Relaxed point defects in LaOSe (Cmce)

Each is one defect in a periodic cell, named by the atoms that it adds and removes. Nearby atoms may have rearranged, and its site needn't be the most stable one. Unless it was free, the lattice is the bulk crystal's, which may come from another functional.

One interstitial H atom (HLa16O16Se16, charge +1), relaxed in r2SCAN:
49
Lattice="6.8107 3.0432 -6.0812 6.8107 -3.0432 6.0812 0 -12.1729 0" pbc="T T T"
Se 6.881 -6.949 -5.271
Se 6.79 -0.865 -5.239
Se 6.825 -9.936 -3.885
Se 6.812 -3.881 -3.908
La 4.523 -6.043 -3.076
La 9.072 -6.019 -2.988
La 4.532 0.015 -3.045
La 9.035 -0.042 -3.029
Se 6.832 -8.237 -2.209
Se 6.771 -2.236 -2.175
O 3.378 -7.517 -1.573
O 10.197 -10.664 -1.475
O 3.381 -10.565 -1.519
O 10.21 -7.609 -1.522
O 3.378 -4.5 -1.527
O 10.184 -4.532 -1.535
O 10.195 -1.499 -1.513
O 3.383 -1.447 -1.506
Se 6.774 -11.298 -0.835
Se 6.79 -5.228 -0.807
La 4.567 -8.955 -0.192
La 9.046 -9.122 0.013
La 2.236 -6.053 -0.002
La 11.335 -6.098 0.006
La 4.528 -3.051 0.009
La 9.059 -3.042 0.003
La 2.305 -0.025 -0.013
La 11.335 -0.029 0.042
Se 6.807 -6.942 0.844
Se 6.772 -0.856 0.81
O 10.178 -10.679 1.526
O 3.41 -7.639 1.493
O 10.193 -7.631 1.514
O 3.385 -4.601 1.526
O 10.208 -4.598 1.528
O 10.194 -1.556 1.536
O 3.618 -10.645 1.557
O 3.398 -1.564 1.563
H 4.535 -10.36 1.833
Se 6.692 -9.96 2.176
Se 6.79 -3.849 2.164
La 9.026 -12.173 3.014
La 4.538 -6.069 3.033
La 9.056 -6.066 3.035
La 4.589 -12.369 3.204
Se 6.768 -8.296 3.889
Se 6.844 -2.28 3.969
Se 6.828 -11.299 5.258
Se 6.82 -5.222 5.287

One interstitial H atom (HLa16O16Se16, charge -1), loosely relaxed in r2SCAN:
49
Lattice="6.8107 3.0432 -6.0812 6.8107 -3.0432 6.0812 0 -12.1729 0" pbc="T T T"
H 6.788 -4.336 -5.555
Se 6.816 -7.036 -5.301
Se 6.81 -0.836 -5.217
Se 6.795 -3.773 -4.119
Se 6.812 -9.956 -3.912
La 4.579 -6.04 -3.072
La 9.043 -6.041 -3.074
La 4.607 -0.025 -3.014
La 9.023 -0.024 -3.016
Se 6.813 -8.283 -2.201
Se 6.823 -2.084 -1.809
O 3.443 -10.617 -1.521
O 10.181 -10.612 -1.525
O 3.447 -7.53 -1.531
O 10.171 -7.527 -1.532
O 3.418 -4.502 -1.531
O 10.202 -4.496 -1.534
O 3.391 -1.463 -1.542
O 10.238 -1.456 -1.54
Se 6.815 -5.16 -0.925
Se 6.814 -11.149 -0.777
La 2.255 -12.151 -0.029
La 11.377 -12.148 -0.026
La 4.555 -9.108 0.003
La 9.069 -9.113 -0.002
La 2.295 -6.039 -0.036
La 11.321 -6.038 -0.035
La 4.564 -3 -0.001
La 9.065 -2.997 -0.001
Se 6.81 -6.938 0.754
Se 6.813 -0.553 1.035
O 10.26 -10.651 1.501
O 3.376 -10.646 1.499
O 3.399 -7.627 1.514
O 10.22 -7.631 1.513
O 3.398 -4.594 1.508
O 10.228 -4.597 1.511
O 3.367 -1.55 1.501
O 10.271 -1.554 1.5
Se 6.815 -4.006 2.128
Se 6.818 -10.033 2.384
La 4.445 -12.164 3.016
La 9.186 -12.168 3.013
La 4.537 -6.063 3.028
La 9.088 -6.069 3.026
Se 6.816 -2.143 3.665
Se 6.808 -8.171 3.929
Se 6.82 -11.635 4.972
Se 6.816 -5.191 5.264

One interstitial H atom (HLa16O16Se16, atomic moments summing to 0.6 μB), loosely relaxed in r2SCAN:
49
Lattice="6.8107 3.0432 -6.0812 6.8107 -3.0432 6.0812 0 -12.1729 0" pbc="T T T"
Se 6.876 -6.907 -5.23
Se 6.793 -0.839 -5.243
Se 6.811 -10.036 -3.891
Se 6.819 -3.928 -3.875
La 4.54 -6.048 -3.069
La 9.07 -6.028 -2.992
La 4.527 0.024 -3.045
La 9.033 -0.04 -3.033
Se 6.841 -8.132 -2.211
Se 6.773 -2.187 -2.181
O 3.375 -7.515 -1.567
O 10.208 -10.663 -1.469
O 3.37 -10.564 -1.514
O 10.229 -7.607 -1.516
O 3.387 -4.497 -1.526
O 10.191 -4.537 -1.527
O 10.209 -1.497 -1.503
O 3.372 -1.446 -1.498
Se 6.778 -11.348 -0.886
Se 6.797 -5.236 -0.783
La 4.583 -8.958 -0.203
La 9.027 -9.12 -0.001
La 11.357 -6.092 0.017
La 2.227 -6.05 0.005
La 4.533 -3.043 0.007
La 9.046 -3.039 -0.002
La 2.279 -0.04 -0.005
La 11.356 -0.034 0.051
Se 6.773 -0.855 0.818
Se 6.807 -6.929 0.89
O 3.588 -10.654 1.547
O 10.179 -10.67 1.518
O 3.416 -7.645 1.479
O 10.193 -7.638 1.504
O 3.393 -4.606 1.525
O 10.199 -4.598 1.524
O 10.176 -1.549 1.528
O 3.407 -1.56 1.563
H 4.519 -10.396 1.768
Se 6.675 -10.004 2.122
Se 6.781 -3.858 2.145
La 9.004 -12.159 3.011
La 4.557 -6.084 3.04
La 9.039 -6.074 3.04
La 4.614 -12.36 3.206
Se 6.785 -8.274 3.957
Se 6.844 -2.234 3.993
Se 6.83 -11.297 5.25
Se 6.818 -5.232 5.25
